Crystal record: LaCdInGaAl4 (P4mm)

This crystal was derived from LaAuGa2Al4 (P4/mmm; itself a constructed crystal) by replacing Au by Cd, then replacing 50% of the Ga by In in an ordered pattern.

Method
The geometry is from r2SCAN (VASP, 450 eV cutoff) under symmetry constraints. Single-point runs followed with the hybrid HSE06 (VASP) and WC (Quantum ESPRESSO). Values from the machine-learned potential PET-OMAD-S follow a separate relaxation.

Computing times, on virtual CPUs of a shared Intel Xeon server
Method | k-points | One run
r2SCAN (VASP) | 9×9×5 | not given
r2SCAN (GPAW) | 9×9×5 | 3.6 min on 6 CPUs
WC (Quantum ESPRESSO) | 9×9×5 | not given
rSCAN (GPAW) | 9×9×5 | 8.9 min on 2 CPUs
HSE06 (VASP) | 8×8×4 | not given
PET-OMAD-S | n/a | under 1 s on 1 CPU
One run is the wall time to compute the 8-atom cell from scratch, at fixed geometry with those k-points, plus any analysis of its bands, orbitals and charges, which differs between methods. HSE06 (VASP) takes its exact exchange from every second k-point along each axis.

A machine-learned potential finds that this structure, once disturbed, distorts and gains at least 7 meV per atom. HSE06 tends to make a metal's bands too wide and its moments too large, so a GGA is often nearer to measurement. The density of states is a broadened average over interpolated bands, and can be 20% or more from the value at the Fermi level itself.

Properties
Method | Formation energy (eV/atom) | Volume per atom (Å³) | Density of states within 0.4 eV of E_F (states/eV per atom)
r2SCAN | −0.178 | 21.87 | 0.34
HSE06 | n/a | n/a | 0.28
PET-OMAD-S | −0.091 | 21.57 | n/a
WC | n/a | n/a | 0.39

It has no band gap in r2SCAN. It has none in HSE06 either.

Stability
At 0 K, PET-OMAD-S finds it unstable, with imaginary vibration at the zone centre (down to 51i cm⁻¹).

Structure
{"space_group": "P4mm (No. 99)", "abc_angstrom": [4.684, 4.684, 7.976], "angles": [90, 90, 90], "sites": [["Al", "2c", 0, 0.5, 0.331], ["Al", "2c", 0, 0.5, 0.6807], ["In", "1b", 0.5, 0.5, 0.151], ["Ga", "1b", 0.5, 0.5, 0.8257], ["La", "1a", 0, 0, 0.994], ["Cd", "1a", 0, 0, 0.5058]]}